Relaxed surfaces of CuGa5Se8 (C2)

Miller indices refer to the conventional cell with roughly a = 7.8 Å, b = 10.9 Å, c = 7.8 Å, beta = 90.2°. A slab's termination, or an adsorbate's site, needn't be the most stable one. Unless it was free, the lattice is the bulk crystal's, which may come from another functional.

A (001) slab (2 Cu, 10 Ga and 16 Se atoms), relaxed in r2SCAN with the first 14 atoms held:
28
Lattice="6.7317 0 0 -2.1833 6.3678 0 0 0 27.9519" pbc="T T F"
Se 4.59 3.98 10.967
Ga 6.629 0.089 11.062
Ga 2.285 3.192 11.062
Se 2.287 0.755 11.156
Se 5.494 0.736 13.047
Se 1.148 4.074 13.035
Ga 5.593 3.111 13.055
Se 2.302 0.743 14.897
Cu 0.011 0.023 14.975
Ga 2.401 3.124 14.975
Se 4.621 3.99 15.053
Ga 3.449 0.109 16.894
Se 5.663 0.973 16.903
Se 1.096 4.002 16.915
Se 4.406 4.141 6.379
Se 2.299 0.725 7.075
Ga 2.766 3.055 7.444
Cu -2.025 6.086 7.551
Ga 3.439 0.035 9.06
Se 5.636 0.971 9.075
Se 1.102 3.936 9.073
Se 4.548 4.026 18.784
Ga 6.652 0.127 18.903
Ga 2.242 3.22 18.922
Se 2.308 0.783 18.996
Ga -0.741 2.972 20.392
Se 5.594 0.775 20.944
Se 1.207 4.121 20.858

A (111) slab (3 Cu, 15 Ga and 24 Se atoms), relaxed in r2SCAN with the first 14 atoms held:
42
Lattice="6.7317 0 0 2.1979 10.0769 0 0 0 27.8223" pbc="T T F"
Se 2.125 2.439 12.016
Se 6.643 7.44 12.037
Ga 2.3 7.093 12.614
Ga 4.345 1.955 12.737
Se 5.598 4.06 13.222
Se 3.281 9.179 13.194
Ga 5.495 8.642 13.87
Ga 1.154 3.437 13.957
Se 4.444 0.516 14.636
Se 2.156 5.607 14.597
Cu 0.003 0.002 15.146
Ga 4.461 5.037 15.15
Se 1.252 1.949 15.807
Se 5.665 7.067 15.779
Se 6.647 1.343 7.039
Se 4.3 6.604 6.985
Se 3.301 3.104 8.046
Ga 1.902 1.254 8.218
Ga 6.215 6.12 8.204
Se 7.671 8.076 8.233
Ga 5.481 2.444 8.8
Ga 3.216 7.414 8.943
Se 6.659 4.385 9.663
Se 4.309 9.535 9.765
Cu 2.267 3.914 10.104
Ga 6.665 9.076 10.257
Se 5.632 1.032 10.819
Se 3.389 5.949 10.789
Se 4.454 3.465 16.969
Se 2.153 8.513 16.967
Ga 6.809 3.111 17.566
Ga 4.331 7.981 17.728
Se 1.161 5.148 18.123
Se 5.698 10.004 18.057
Ga 3.356 4.598 18.933
Ga 7.975 9.362 19.042
Ga 2.361 1.386 19.513
Se 6.728 1.595 19.527
Cu 6.857 6.545 19.714
Se 4.486 6.589 19.653
Se 3.538 2.975 20.684
Se 7.886 8.178 20.98

A (11-1) slab (3 Cu, 15 Ga and 24 Se atoms), relaxed in r2SCAN with the first 14 atoms held:
42
Lattice="6.7317 0 0 -2.1687 10.1027 0 0 0 27.8342" pbc="T T F"
Se -0.027 4.628 12.003
Se 2.275 9.706 12.062
Ga 2.278 5.053 12.674
Cu -2.165 10.101 12.67
Se 3.415 2.967 13.238
Se -1.085 8.007 13.154
Ga 1.129 8.559 13.817
Ga 5.702 3.56 13.997
Se -0.058 1.456 14.58
Se 2.276 6.52 14.621
Ga 4.666 7.015 15.078
Ga 2.162 2.064 15.201
Se 3.467 0.006 15.748
Se -0.931 5.068 15.831
Se 4.351 5.768 6.975
Se 2.224 0.488 7.059
Se 1.042 4.007 8.153
Cu -0.413 5.858 8.166
Ga 4.133 0.819 8.3
Se 3.42 9.019 8.3
Ga 3.29 4.678 8.666
Ga -1.006 9.67 9
Se 4.457 2.661 9.73
Se -0.045 7.576 9.722
Ga 0.143 2.986 10.089
Ga 2.208 8.072 10.28
Se 3.463 6.041 10.82
Se 1.227 1.041 10.898
Se 2.336 3.601 17.031
Se 4.49 8.611 17.003
Ga 0.062 9.092 17.564
Cu 4.609 4.132 17.712
Se 5.733 2.018 18.076
Se 1.291 7.029 18.064
Ga 1.266 2.501 18.845
Ga 3.556 7.562 19.013
Ga 0.044 5.552 19.489
Se 2.311 0.38 19.6
Ga 4.722 0.641 19.619
Se 4.455 5.463 19.744
Se 1.223 3.978 20.72
Se 3.519 9.051 20.864
